Relaxed surfaces of CNS2F5 (P-1)

Miller indices refer to the conventional cell with roughly a = 4.9 Å, b = 7.4 Å, c = 7.9 Å, alpha = 97.5°, beta = 90.7°, gamma = 91.9°. A slab's termination, or an adsorbate's site, needn't be the most stable one. Unless it was free, the lattice is the bulk crystal's, which may come from another functional.

A (1-10) slab (6 C, 30 F, 6 N and 12 S atoms), relaxed in r2SCAN+rVV10:
54
Lattice="7.7127 0 0 0.9205 8.5663 0 0 0 24.5181" pbc="T T F"
F 7.56 6.195 6.715
F 5.412 5.601 6.99
F 2.85 0.404 7.355
F 1.617 8.379 7.585
S 5.728 1.809 7.801
C 6.461 3.169 7.789
N 7.146 4.176 7.759
S 6.671 5.78 7.949
F 6.263 7.307 8.127
F 3.222 7.101 8.42
S 1.893 0.061 8.584
N 1.415 1.664 8.76
C 2.119 2.654 8.874
F 7.892 6.03 8.922
S 2.875 3.992 9.02
F 5.746 5.44 9.209
F 3.129 0.232 9.582
F 1.889 8.212 9.8
F 7.588 3.678 10.718
F 5.431 3.094 10.985
F 3.756 6.444 11.314
F 1.605 5.862 11.592
S 6.64 7.876 11.638
C 6.463 0.661 11.713
N 7.161 1.661 11.759
S 6.69 3.263 11.952
F 6.289 4.792 12.125
F 3.225 4.578 12.393
S 2.824 6.107 12.566
C 2.13 0.142 12.805
N 2.353 7.709 12.759
S 2.874 1.494 12.88
F 7.909 3.508 12.927
F 5.758 2.926 13.204
F 4.083 6.275 13.533
F 1.926 5.692 13.8
F 7.625 1.157 14.718
F 5.464 0.571 14.936
F 3.768 3.929 15.309
S 6.639 5.377 15.498
F 1.622 3.34 15.596
C 7.395 6.715 15.644
N 8.099 7.705 15.758
S 6.7 0.743 15.934
F 6.292 2.269 16.098
F 3.251 2.063 16.391
S 2.843 3.59 16.569
C 3.053 6.201 16.73
S 3.786 7.561 16.717
N 2.368 5.194 16.759
F 0.184 0.991 16.933
F 5.744 0.4 17.163
F 4.102 3.769 17.528
F 1.954 3.175 17.804

A (100) slab (6 C, 30 F, 6 N and 12 S atoms), relaxed in r2SCAN+rVV10:
54
Lattice="7.2106 0 0 -0.9704 7.6514 0 0 0 27.9302" pbc="T T F"
S 2.113 2.314 6.831
C 3.35 1.699 7.524
F 5.938 2.711 7.511
N 4.275 1.106 8.049
F 6.529 0.615 8.052
F 0.851 6.843 8.467
S 5.667 1.74 8.748
F 1.481 4.752 9
F -0.662 5.331 9.039
F -0.216 2.297 9.419
F 4.863 2.906 9.478
S 0.648 5.905 9.724
F 5.463 0.808 10.008
N 2.026 6.56 10.436
F -0.239 7.015 10.418
F 0.379 4.923 10.956
C 2.943 5.983 10.995
S 2.097 2.236 11.522
S 4.172 5.401 11.73
C 3.336 1.651 12.235
F 5.91 2.703 12.235
F 6.527 0.609 12.764
N 4.263 1.071 12.775
F 0.818 6.81 13.205
S 5.65 1.72 13.467
F 1.444 4.713 13.726
F 6.517 5.3 13.791
F -0.237 2.29 14.139
F 4.836 2.877 14.204
S 0.63 5.87 14.463
F 5.462 0.78 14.726
N 2.017 6.519 15.155
F -0.247 6.981 15.166
F 0.37 4.887 15.695
C 2.944 5.939 15.695
S 2.108 2.189 16.201
S 4.183 5.354 16.409
C 3.337 1.607 16.935
F 5.901 2.667 16.975
F 6.519 0.575 17.513
N 4.253 1.03 17.495
F 0.817 6.782 17.922
S 5.632 1.684 18.206
F 1.417 4.684 18.452
F 6.496 5.293 18.511
F -0.269 2.259 18.891
F 4.799 2.838 18.931
S 0.613 5.85 19.182
F 5.429 0.746 19.463
N 2.005 6.484 19.881
F -0.249 6.975 19.878
F 0.342 4.879 20.419
C 2.93 5.891 20.406
S 4.167 5.276 21.099

A (101) slab (6 C, 30 F, 6 N and 12 S atoms), relaxed in r2SCAN+rVV10:
54
Lattice="7.2106 0 0 -0.9784 8.9918 0 0 0 25.0203" pbc="T T F"
F 1.437 2.874 6.783
F 6.511 3.353 7.142
F 0.818 4.947 7.387
S 1.103 8.425 7.547
F 5.556 6.396 7.781
C 2.355 7.566 7.833
S 0.624 3.504 8.001
N 3.296 6.807 7.986
F 4.942 8.48 8.351
F 0.365 2.034 8.573
N 2.017 3.71 8.924
S 4.67 7.016 8.931
C 2.927 2.923 9.121
F -0.244 4.112 9.174
S 4.149 2.042 9.465
F 4.466 5.578 9.555
F 5.983 7.173 9.813
F 3.843 7.658 10.135
F 1.436 0.431 10.811
F 6.509 0.899 11.173
F 0.809 2.499 11.438
S 1.113 6.022 11.585
F 5.544 3.991 11.807
C 2.352 5.153 11.894
S 0.624 1.047 12.039
N 3.279 4.379 12.06
F 4.925 6.059 12.425
F -0.61 8.564 12.595
N 2.015 1.252 12.961
S 4.669 4.584 12.981
C 2.941 0.478 13.127
F 6.96 1.64 13.213
S 3.202 8.601 13.435
F 4.485 3.132 13.582
F 5.995 4.732 13.847
F 3.857 5.2 14.21
F 0.473 6.964 14.885
F 5.543 7.45 15.207
F 0.828 0.053 15.465
S 1.144 3.589 15.556
F 5.538 1.519 15.846
C 2.367 2.708 15.9
N 3.276 1.921 16.096
S -0.355 7.607 16.09
F 4.929 3.597 16.447
F -0.627 6.143 16.669
S 4.669 2.127 17.019
N 1.019 7.816 17.034
C 1.96 7.057 17.187
F 5.97 8.227 17.239
S 3.212 6.198 17.473
F 4.476 0.684 17.633
F 5.993 2.278 17.878
F 3.857 2.757 18.237

A (1-11) slab (6 C, 30 F, 6 N and 12 S atoms), relaxed in r2SCAN+rVV10:
54
Lattice="8.6156 0 0 -3.3982 8.3823 0 0 0 25.0206" pbc="T T F"
F 6.169 1.692 6.725
F 5.285 3.594 7.527
N 4.275 1.504 8.036
F -0.175 5.558 8.114
S 5.792 2.221 8.162
C 3.195 1.978 8.343
F 7.242 2.86 8.272
S 1.763 2.449 8.684
F 6.369 0.895 8.805
F -1.018 7.49 8.886
S 3.566 5.828 9.14
C 2.134 6.338 9.419
F -1.943 5.56 9.455
F 5.483 2.793 9.621
S -0.476 6.165 9.555
N 1.058 6.848 9.677
F -0.009 4.791 10.222
F 0.07 0.025 10.415
F -0.845 6.731 10.984
F -0.742 1.991 11.135
N 3.363 8.348 11.688
S 8.304 0.619 11.828
F 2.371 3.912 11.762
F 1.165 1.194 11.945
C 5.69 0.454 12.006
S 4.262 0.932 12.347
F 1.559 5.877 12.496
F 5.409 7.672 12.524
S 6.104 4.235 12.673
C 4.675 4.714 13.014
F 0.585 3.973 13.075
S 2.062 4.548 13.193
F 7.994 1.255 13.259
N 3.604 5.201 13.333
F 2.492 3.176 13.885
F -0.803 6.819 14.036
F 1.681 5.142 14.606
F 1.759 0.377 14.798
N -2.706 6.701 15.344
F 4.883 2.374 15.399
S -1.172 7.385 15.466
C 4.833 7.212 15.602
F 0.295 7.99 15.566
S 3.401 7.721 15.881
F -0.63 6.06 16.135
F 3.997 4.272 16.215
S -0.013 2.718 16.337
F 3.123 2.307 16.749
C 7.171 3.189 16.678
S 4.574 2.946 16.858
F -1.473 7.992 16.907
N 6.091 3.663 16.984
F 5.081 1.573 17.494
F 4.197 3.475 18.296

A (011) slab (6 C, 30 F, 6 N and 12 S atoms), relaxed in r2SCAN+rVV10:
54
Lattice="4.7032 0 0 0.0339 11.2015 0 0 0 27.1846" pbc="T T F"
S 4.549 0.02 6.711
C 0.582 1.308 7.156
F 2.24 7.021 7.168
N 1.144 2.36 7.387
F 4.132 8.096 7.602
F 3.098 3.418 8.003
F 2.153 8.989 8.188
S 2.897 7.606 8.486
F 1.143 4.332 8.592
F 3.609 6.215 8.712
S 1.833 2.931 8.814
F 2.553 1.537 9.107
F 1.638 7.101 9.299
F 0.591 2.459 9.699
N 3.575 8.192 9.912
F 2.501 3.503 10.137
C 4.126 9.26 10.112
S 0.144 10.565 10.52
S 4.603 5.246 11.725
F 2.202 1.119 12.067
C 0.614 6.548 12.149
N 1.156 7.619 12.365
F 4.11 2.165 12.504
F 3.11 8.679 12.984
F 2.144 3.077 13.108
S 2.872 1.685 13.393
F 3.565 0.281 13.6
F 1.153 9.583 13.584
S 1.846 8.178 13.792
F 2.575 6.786 14.077
F 1.608 1.184 14.2
F 0.608 7.699 14.681
N 3.562 2.245 14.819
C 4.104 3.316 15.035
F 2.516 8.745 15.118
S 0.115 4.618 15.459
S 4.607 10.5 16.665
F 2.217 6.361 17.048
C 0.592 0.604 17.073
N 1.144 1.672 17.273
F 4.127 7.405 17.486
F 3.08 2.763 17.886
F 2.165 8.327 18.078
S 2.885 6.932 18.371
F 1.109 3.649 18.473
F 3.575 5.532 18.592
S 1.821 2.257 18.698
F 2.565 0.874 18.996
F 1.62 6.446 19.181
F 0.586 1.767 19.583
N 3.574 7.503 19.797
F 2.478 2.843 20.016
C 4.136 8.556 20.029
S 0.169 9.843 20.473

A (10-1) slab (6 C, 30 F, 6 N and 12 S atoms), relaxed in r2SCAN+rVV10:
54
Lattice="7.2106 0 0 -0.9625 8.9708 0 0 0 26.0564" pbc="T T F"
F 0.871 6.684 6.785
S 2.088 2.003 7.676
F 5.92 2.69 8.065
F 6.568 5.689 8.061
F 1.502 5.193 8.344
S 0.66 6.549 8.344
F -0.237 7.851 8.343
C 3.33 1.804 8.572
N 2.032 7.49 8.612
N 4.261 1.541 9.314
C 2.944 7.294 9.397
F 6.522 1.142 9.575
S 5.642 2.454 9.618
F 4.824 3.821 9.673
F -0.251 3.284 9.936
F 0.385 6.364 9.908
S 4.164 7.179 10.337
F 1.776 0.18 10.821
F 5.43 2.262 11.174
S 2.085 4.328 11.753
F 5.907 5.073 12.109
F -0.701 8.166 12.105
S 1.583 0.034 12.384
F 0.704 1.347 12.402
F 1.436 7.633 12.361
N 2.969 0.95 12.641
C 3.328 4.185 12.659
C 3.899 0.726 13.397
N 4.258 3.961 13.415
F 6.522 3.564 13.655
S 5.643 4.877 13.672
F 4.828 6.249 13.695
F 0.357 8.809 13.947
F -0.245 5.715 13.952
S 5.141 0.582 14.303
F 1.796 2.649 14.882
F 5.451 4.73 15.236
S 2.1 6.702 15.719
F 0.267 1.627 16.121
F 5.879 7.517 16.148
F 2.403 1.09 16.384
S 1.585 2.457 16.439
F 0.705 3.769 16.482
N 2.965 3.37 16.742
C 3.32 6.588 16.66
N 4.232 6.391 17.444
C 3.896 3.107 17.484
F 6.501 6.031 17.714
S 5.604 7.333 17.712
F 4.762 8.689 17.712
F 1.306 2.221 17.991
F -0.304 8.193 17.995
S 5.138 2.908 18.381
F 5.393 7.198 19.271

A (110) slab (6 C, 30 F, 6 N and 12 S atoms), relaxed in r2SCAN+rVV10:
54
Lattice="7.7127 0 0 0.894 8.5557 0 0 0 26.9392" pbc="T T F"
S 1.952 0.796 6.943
F 5.295 3.831 7.452
F 6.62 2.096 7.825
C 1.207 0.06 8.081
F 4.484 2.068 8.525
S 5.739 3.031 8.749
F 6.955 4.026 8.909
N 1.41 8.065 8.917
F 2.811 6.244 9.486
F 4.82 4.012 9.609
N 6.249 2.174 10.106
F 0.663 6.258 10.134
S 1.883 7.242 10.309
F 3.136 8.198 10.55
S 1.96 3.108 10.711
C 5.57 1.782 11.041
F 0.984 8.203 11.189
F 5.361 6.395 11.359
F 2.284 6.461 11.633
F 6.655 4.655 11.815
C 1.221 2.542 11.945
S 4.842 1.23 12.286
F 4.493 4.663 12.439
S 5.748 5.617 12.684
N 0.533 2.141 12.866
F 6.967 6.605 12.872
F 1.929 0.303 13.441
F 4.811 6.622 13.498
F 7.485 0.32 14.068
N 6.207 4.784 14.073
S 0.991 1.308 14.255
F 2.247 2.262 14.5
S 1.897 5.696 14.653
C 5.518 4.383 14.994
F 7.797 2.27 15.124
F 4.456 0.464 15.306
F 1.378 0.53 15.581
F 6.649 7.278 15.75
C 1.169 5.143 15.898
S 4.779 3.817 16.228
F 4.497 7.283 16.389
S 5.75 8.239 16.63
F 6.076 0.668 16.805
N 8.203 4.751 16.833
F 1.919 2.913 17.33
F 3.928 0.681 17.453
F 7.497 2.899 18.03
N 6.223 7.416 18.022
S 1 3.894 18.19
F 2.256 4.858 18.414
C 5.532 6.865 18.858
F 7.832 4.83 19.114
F 1.444 3.094 19.488
S 4.787 6.129 19.997

A (021) slab (8 C, 40 F, 8 N and 16 S atoms), relaxed in r2SCAN+rVV10:
72
Lattice="4.7032 0 0 0.0556 17.8304 0 0 0 27.9087" pbc="T T F"
F 2.229 13.01 6.771
F 4.126 13.889 7.513
S 4.578 17.092 7.517
F 3.592 11.761 7.992
S 2.888 13.158 8.205
C 0.579 0.345 8.32
F 2.15 14.568 8.346
N 1.164 1.27 8.848
F 1.625 12.431 8.822
N 3.566 13.275 9.742
F 3.118 2.087 9.751
F 2.25 5.765 9.901
C 4.123 14.233 10.249
F 2.608 17.803 10.262
S 1.844 1.399 10.381
F 1.165 2.808 10.57
F 4.147 6.679 10.603
S 4.69 9.893 10.619
S 0.15 15.355 11.02
F 0.594 0.701 11.086
F 3.622 4.569 11.164
S 2.913 5.97 11.325
F 2.171 7.383 11.416
C 0.652 11.04 11.413
F 2.507 1.558 11.816
N 1.151 12.017 11.942
F 1.655 5.266 11.975
F 3.109 12.875 12.817
N 3.597 6.146 12.854
F 2.26 16.599 13.02
C 4.132 7.126 13.341
F 2.594 10.749 13.338
S 1.856 12.158 13.463
F 1.154 13.559 13.662
F 4.167 17.492 13.721
S 4.605 2.825 13.817
S 0.135 8.278 14.092
F 0.628 11.441 14.188
F 3.642 15.374 14.247
S 2.94 16.775 14.446
F 2.146 0.354 14.571
C 0.608 3.977 14.568
F 2.536 12.334 14.888
N 1.143 4.957 15.055
F 1.686 16.057 15.091
F 3.085 5.837 15.933
N 3.644 16.916 15.967
F 2.232 9.545 16.093
C 4.088 0.063 16.495
F 2.569 3.719 16.492
S 1.827 5.132 16.583
F 1.118 6.534 16.745
F 4.146 10.402 16.822
S 4.645 13.578 16.888
S 0.05 1.21 17.29
F 0.593 4.423 17.306
F 3.575 8.295 17.338
S 2.896 9.704 17.527
F 2.187 11.129 17.646
C 0.672 14.7 17.66
F 2.49 5.338 18.008
F 1.622 9.015 18.157
N 1.229 15.658 18.167
N 3.576 9.832 19.061
F 3.17 16.502 19.086
C 4.161 10.757 19.589
F 2.646 14.365 19.562
S 1.908 15.775 19.704
F 1.203 17.172 19.917
S 0.218 11.841 20.392
F 0.669 15.044 20.396
F 2.566 15.923 21.138

A (11-1) slab (8 C, 40 F, 8 N and 16 S atoms), relaxed in r2SCAN+rVV10:
72
Lattice="8.6023 0 0 -3.3664 8.3708 0 0 0 31.5435" pbc="T T F"
S -1.33 4.398 7.109
C -0.393 4.226 8.331
F 2.086 5.527 9.082
F 6.814 1.643 9.257
N 0.326 3.97 9.276
F 5.214 0.143 9.554
F 4.798 2.274 10.003
F 0.173 6.219 10.035
S 1.182 5.013 10.287
S 5.34 5.712 10.334
S 5.893 1.239 10.48
F 2.221 3.864 10.578
F 6.964 0.139 10.92
F 2.001 5.96 11.261
N 6.615 2.434 11.421
F 0.311 4.546 11.522
F 4.935 0.768 11.664
C 5.941 5.704 11.759
C 7.049 2.34 12.557
F -0.552 7.249 12.653
F 4.057 3.405 12.759
N -2.222 5.573 12.886
F 2.454 1.909 13.071
F -2.527 7.822 13.564
F 2.104 4.012 13.674
S -1.436 6.7 13.858
S 7.639 2.378 13.984
S 3.211 2.936 14.012
S 2.68 7.299 14.075
F -0.314 5.637 14.195
F 4.287 1.797 14.316
F -0.696 7.732 14.813
N 4.015 4.062 14.97
F -2.275 6.205 15.104
F 2.325 2.407 15.231
C 3.346 7.276 15.469
C 4.507 3.916 16.074
F 0.293 0.414 16.313
F 1.526 4.987 16.439
N 3.839 7.131 16.574
F -0.053 3.46 16.73
F 6.933 1.025 17.227
F -0.435 5.555 17.349
S 5.173 3.893 17.468
S 4.643 8.257 17.532
S 3.581 0.444 17.559
S 0.687 4.493 17.685
F -2.853 7.18 17.869
F 1.778 3.371 17.98
F 0.164 0.913 18.473
N 1.473 5.62 18.657
F 3.796 7.787 18.785
F -0.197 3.943 18.891
C 4.171 0.482 18.986
C 1.913 5.488 19.784
F 6.285 2.054 19.88
F -1.06 6.647 20.021
N 4.604 0.388 20.123
F 5.852 5.232 20.283
F 4.256 2.683 20.624
F 5.633 7.329 20.966
S 5.326 1.583 21.063
S 2.513 5.48 21.209
S -1.931 6.18 21.256
F 6.421 0.548 21.541
F -0.922 4.974 21.509
F 6.005 2.678 21.989
F 4.405 1.179 22.287
N -1.075 7.223 22.268
F 5.767 5.666 22.462
C -0.356 6.967 23.212
S 0.581 6.794 24.435

A (010) slab (4 C, 20 F, 4 N and 8 S atoms), relaxed in r2SCAN+rVV10:
36
Lattice="4.7032 0 0 0.0217 7.7127 0 0 0 27.9711" pbc="T T F"
F 2.243 2.383 6.796
F 3.613 0.759 7.426
F 4.135 2.906 7.828
S 2.901 1.955 8.172
F 1.642 1.036 8.449
F 2.155 3.189 8.859
S 4.669 5.755 9.124
N 3.579 1.459 9.632
C 0.645 6.488 10.302
C 4.118 2.142 10.485
N 1.158 7.172 11.17
S 0.122 2.876 11.647
F 2.591 5.446 11.947
F 3.115 7.601 12.32
S 1.857 6.692 12.623
F 0.625 5.749 12.999
F 1.136 0.186 13.364
F 2.217 3.246 13.969
F 2.532 6.281 14.002
F 3.591 1.628 14.607
F 4.124 3.778 14.972
S 2.893 2.836 15.348
F 1.635 1.926 15.651
F 2.158 4.082 16.024
S 4.627 6.651 16.324
N 3.591 2.355 16.801
C 0.631 7.385 17.486
C 4.104 3.039 17.669
N 1.148 0.356 18.339
S 0.08 3.772 18.847
F 2.595 6.338 19.112
F 3.085 0.779 19.522
S 1.849 7.572 19.799
F 0.614 6.621 20.143
F 1.114 1.055 20.545
F 2.507 7.145 21.175

A (131) slab (12 C, 60 F, 12 N and 24 S atoms), relaxed in r2SCAN+rVV10 with the first 54 atoms held:
108
Lattice="9.0449 0 0 2.4542 14.3978 0 0 0 28.9411" pbc="T T F"
S 1.615 3.36 11.975
C 4.869 6.233 12.106
N 10.073 7.541 12.063
F 2.359 13.334 12.178
F 6.886 9.581 12.316
F 9.002 10.346 12.339
F 6.127 11.699 12.325
S 7.572 11.021 12.375
F 8.243 12.451 12.351
F 5.827 0.995 12.605
F 7.943 1.747 12.631
S 6.498 2.425 12.581
F 5.068 3.1 12.617
F 7.184 3.865 12.64
F 2.667 0.113 12.778
N 3.998 5.905 12.893
C 9.201 7.213 12.85
S 3.411 10.087 12.981
S 8.203 6.84 13.968
C 2.412 9.713 14.098
N 7.616 11.021 14.055
F 6.492 2.416 14.171
F 1.216 0.782 14.318
F 3.332 1.534 14.343
F 4.429 13.061 14.309
F 6.545 13.826 14.331
S 2.661 0.104 14.368
F 3.37 4.475 14.598
F 5.486 5.227 14.623
S 4.041 5.906 14.573
F 2.611 6.581 14.61
F 4.727 7.346 14.632
F 9.255 3.593 14.77
C 6.744 10.694 14.843
N 10.586 9.386 14.886
S 9.999 13.567 14.973
N 2.705 0.104 16.048
S 5.746 10.321 15.961
C 9 13.194 16.091
F 4.035 5.897 16.163
F 8.563 2.144 16.301
F 1.634 2.909 16.324
F 7.804 4.263 16.31
F 0.875 5.014 16.336
S 9.249 3.584 16.36
F 9.958 7.956 16.59
F 3.029 8.708 16.616
S 10.629 9.386 16.566
F 9.199 10.061 16.603
F 2.271 10.826 16.625
F 6.798 7.074 16.763
C 4.287 14.174 16.835
N 8.129 12.866 16.878
S 5.088 2.65 16.966
F 3.36 3.889 6.789
S 4.527 13.828 7.124
C 3.425 13.544 8.172
F 4.801 3.187 8.317
F 1.992 4.671 8.348
F 4.14 5.326 8.285
F 2.655 2.52 8.385
S 3.406 3.931 8.374
F 10.004 7.53 8.794
S 8.263 3.096 8.935
N 2.486 13.296 8.906
C 7.296 2.736 10.088
N 3.496 3.985 10.055
F 9.332 6.088 10.338
F 2.402 6.858 10.335
F 8.569 8.205 10.345
F 1.638 8.962 10.343
S 10.015 7.532 10.38
F 10.066 14.013 10.543
F 10.793 11.9 10.597
S 2.44 13.319 10.592
F 0.683 0.353 10.658
F 3.869 12.624 10.717
F 7.578 11.03 10.788
N 6.451 2.423 10.904
C 2.622 3.693 10.854
S 5.86 6.615 10.983
N 9.296 3.587 18.037
S 3.296 13.793 17.958
C 4.08 2.316 18.087
F 5.288 7.783 18.225
F 10.624 9.377 18.153
F 6.02 5.656 18.283
S 6.717 7.088 18.349
F 7.408 8.507 18.344
F 8.135 6.394 18.398
F 7.518 11.445 18.598
F 9.633 12.202 18.596
S 8.186 12.875 18.561
F 6.754 13.549 18.606
F 8.869 14.319 18.603
N 3.206 2.024 18.887
C 8.451 3.274 18.853
S 7.484 2.914 20.006
N 6.67 7.111 20.035
F 8.197 12.877 20.147
F 4.711 1.338 20.593
S 3.297 2.079 20.567
F 1.901 2.822 20.624
F 4.047 3.49 20.556
F 2.563 0.683 20.656
C 5.732 6.863 20.769
S 4.63 6.579 21.817
F 3.342 2.12 22.152

A (03-1) slab (10 C, 50 F, 10 N and 20 S atoms), relaxed in r2SCAN+rVV10 with the first 54 atoms held:
90
Lattice="4.7032 0 0 0.0529 23.3533 0 0 0 29.2467" pbc="T T F"
N 1.174 5.488 11.502
S 4.634 12.094 11.525
F 1.198 21.534 11.451
F 2.565 19.794 11.577
F 2.596 3.602 11.729
C 4.131 8.263 11.673
F 4.153 17.116 11.702
F 1.655 15.154 11.789
S 2.917 16.107 11.777
S 1.864 4.591 12.745
F 3.126 5.544 12.733
F 0.628 3.582 12.82
C 0.65 12.435 12.849
F 2.185 17.097 12.793
F 2.215 0.904 12.945
S 0.147 8.605 12.997
N 3.606 15.21 13.02
F 3.636 22.517 13.071
F 1.166 5.523 13.814
F 2.534 3.783 13.939
N 1.196 12.83 13.865
S 4.656 19.436 13.887
C 4.152 15.605 14.036
S 2.886 0.096 14.139
F 4.121 1.105 14.064
F 2.617 10.944 14.091
F 1.676 22.496 14.152
S 1.885 11.933 15.107
F 3.148 12.886 15.095
F 2.154 1.085 15.156
F 0.65 10.924 15.182
C 0.671 19.777 15.211
F 2.237 8.246 15.308
F 3.605 6.506 15.433
S 0.168 15.947 15.359
N 3.628 22.552 15.382
S 4.624 3.424 16.25
F 1.188 12.865 16.176
N 1.218 20.172 16.227
F 2.555 11.125 16.302
F 4.143 8.447 16.427
C 4.174 22.947 16.398
F 1.645 6.485 16.514
S 2.907 7.438 16.502
F 2.639 18.285 16.454
F 2.175 8.427 17.518
F 0.671 18.266 17.545
S 1.907 19.275 17.47
F 3.169 20.228 17.458
C 0.64 3.766 17.574
N 3.597 6.54 17.745
F 2.259 15.588 17.67
S 0.19 23.288 17.722
F 3.626 13.848 17.796
S 4.589 20.797 6.813
C 0.63 21.121 8.133
F 2.243 9.602 8.233
F 3.612 7.863 8.342
S 4.67 4.706 9.146
N 1.198 21.495 9.138
F 1.645 7.823 9.407
S 2.904 8.781 9.417
F 4.139 9.79 9.368
F 2.621 19.618 9.367
F 2.162 9.754 10.443
S 1.892 20.599 10.389
F 3.149 21.557 10.364
C 0.654 5.081 10.48
F 0.659 19.597 10.458
F 2.248 16.913 10.584
N 3.586 7.868 10.655
F 3.615 15.174 10.709
F 1.209 20.208 18.537
N 1.185 4.161 18.591
F 2.576 18.469 18.663
F 2.608 2.275 18.803
C 4.117 6.948 18.767
F 4.165 15.785 18.789
F 1.675 13.825 18.883
S 2.931 14.783 18.858
S 1.867 3.248 19.83
F 3.126 4.206 19.839
F 0.632 2.239 19.879
F 2.203 15.764 19.88
S 0.101 7.323 20.101
N 3.626 13.887 20.109
F 1.159 4.166 20.905
F 2.528 2.427 21.014
C 4.193 14.262 21.114
S 0.235 14.586 22.434
